Relaxed surfaces of Pt3GaAg3 (P-6m2)

Miller indices refer to the conventional cell with roughly a = 5.6 Å, c = 8.5 Å. A slab's termination, or an adsorbate's site, needn't be the most stable one. Unless it was free, the lattice is the bulk crystal's, which may come from another functional.

A (0001) slab (6 Ag, 2 Ga and 6 Pt atoms), relaxed in RPBE with the first 6 atoms held:
14
Lattice="5.7491 0 0 -2.8746 4.9789 0 0 0 20.7268" pbc="T T F"
Ag 0 0 5.867
Pt 2.875 0 5.977
Pt -1.437 2.49 5.977
Pt 1.437 2.49 5.977
Ga 2.875 1.66 7.901
Ga 0 3.319 7.901
Ag 0 0 9.723
Pt 2.875 0.001 9.856
Pt 1.438 2.489 9.856
Pt 4.311 2.489 9.856
Ag 1.43 0.826 12.301
Ag 4.319 0.826 12.301
Ag 0 3.319 12.282
Ag 2.875 3.327 12.301

A (0001) slab with O added as an adsorbate (6 Ag, 2 Ga, 1 O and 6 Pt atoms), relaxed in RPBE with the first 8 atoms held:
15
Lattice="5.7491 0 0 -2.8746 4.9789 0 0 0 20.7268" pbc="T T F"
Ag 1.432 0.827 5.928
Ag 4.317 0.827 5.928
Ag 2.875 3.325 5.928
Ag 0 3.319 5.95
Pt 2.875 0 8.375
Pt -1.437 2.49 8.375
Pt 1.437 2.49 8.375
Ag 0 0 8.482
Ga 2.875 1.66 10.286
Ga 0 3.319 10.332
Ag 0 0.002 12.262
Pt 2.875 0.083 12.322
Pt 1.509 2.45 12.32
Pt 4.24 2.45 12.32
O 0 3.32 13.418

A (0001) slab with O added as an adsorbate (6 Ag, 2 Ga, 1 O and 6 Pt atoms), relaxed in RPBE with the first 8 atoms held:
15
Lattice="5.7491 0 0 -2.8746 4.9789 0 0 0 20.7268" pbc="T T F"
Ag 1.432 0.827 5.928
Ag 4.317 0.827 5.928
Ag 2.875 3.325 5.928
Ag 0 3.319 5.95
Pt 2.875 0 8.375
Pt -1.437 2.49 8.375
Pt 1.437 2.49 8.375
Ag 0 0 8.482
Ga 2.889 1.651 10.334
Ga -0.009 3.324 10.315
Pt 1.504 2.451 12.23
Pt -1.326 2.53 12.33
Pt 0.021 4.862 12.33
Ag -2.729 4.895 12.636
O 4.131 0.934 13.541

A (0001) slab with OH added as an adsorbate (6 Ag, 2 Ga, 1 H, 1 O and 6 Pt atoms), relaxed in RPBE with the first 6 atoms held:
16
Lattice="5.7491 0 0 -2.8746 4.9789 0 0 0 20.7268" pbc="T T F"
Ag 0 0 5.867
Pt 2.875 0 5.977
Pt -1.437 2.49 5.977
Pt 1.437 2.49 5.977
Ga 2.875 1.66 7.901
Ga 0 3.319 7.901
Ag 2.875 4.971 9.621
Pt -1.426 2.48 9.837
Pt 1.427 2.48 9.838
Pt 0 4.978 9.906
Ag 2.876 3.269 12.155
Ag 1.456 0.762 12.287
Ag 4.296 0.761 12.284
Ag 0.001 3.284 12.254
O -0.001 1.038 14.017
H -0.002 0.275 14.619

A (0001) slab with OH added as an adsorbate (6 Ag, 2 Ga, 1 H, 1 O and 6 Pt atoms), relaxed in RPBE with the first 6 atoms held:
16
Lattice="5.7491 0 0 -2.8746 4.9789 0 0 0 20.7268" pbc="T T F"
Ag 0 0 5.867
Pt 2.875 0 5.977
Pt -1.437 2.49 5.977
Pt 1.437 2.49 5.977
Ga 2.875 1.66 7.901
Ga 0 3.319 7.901
Ag 0 0 9.658
Pt 2.875 0.003 9.857
Pt 1.44 2.489 9.857
Pt 4.31 2.488 9.857
Ag 0.001 3.318 12.215
Ag 1.464 0.843 12.258
Ag 4.287 0.843 12.258
Ag 2.875 3.287 12.26
O 0.001 0.001 13.861
H -0.002 0.017 14.83

A (0001) slab with OH added as an adsorbate (6 Ag, 2 Ga, 1 H, 1 O and 6 Pt atoms), relaxed in RPBE with the first 6 atoms held:
16
Lattice="5.7491 0 0 -2.8746 4.9789 0 0 0 20.7268" pbc="T T F"
Ag 0 0 5.867
Pt 2.875 0 5.977
Pt -1.437 2.49 5.977
Pt 1.437 2.49 5.977
Ga 2.875 1.66 7.901
Ga 0 3.319 7.901
Ag 2.875 4.941 9.706
Pt 0 4.964 9.844
Pt 1.42 2.449 9.868
Pt 4.329 2.449 9.868
Ag 2.875 3.345 12.183
Ag 1.413 0.872 12.288
Ag 4.336 0.872 12.288
Ag 0 3.299 12.291
O 0 4.96 13.908
H 0 4.832 14.871

A (0001) slab with OH added as an adsorbate (6 Ag, 2 Ga, 1 H, 1 O and 6 Pt atoms), relaxed in RPBE with the first 8 atoms held:
16
Lattice="5.7491 0 0 -2.8746 4.9789 0 0 0 20.7268" pbc="T T F"
Ag 1.432 0.827 5.928
Ag 4.317 0.827 5.928
Ag 2.875 3.325 5.928
Ag 0 3.319 5.95
Pt 2.875 0 8.375
Pt -1.437 2.49 8.375
Pt 1.437 2.49 8.375
Ag 0 0 8.482
Ga 2.918 1.685 10.338
Ga -0.041 3.296 10.336
Pt 2.88 0.002 12.224
Pt 1.442 2.493 12.224
Pt 4.308 2.487 12.348
Ag 0.007 0.004 12.355
O -1.322 2.556 14.397
H 3.645 2.104 14.761
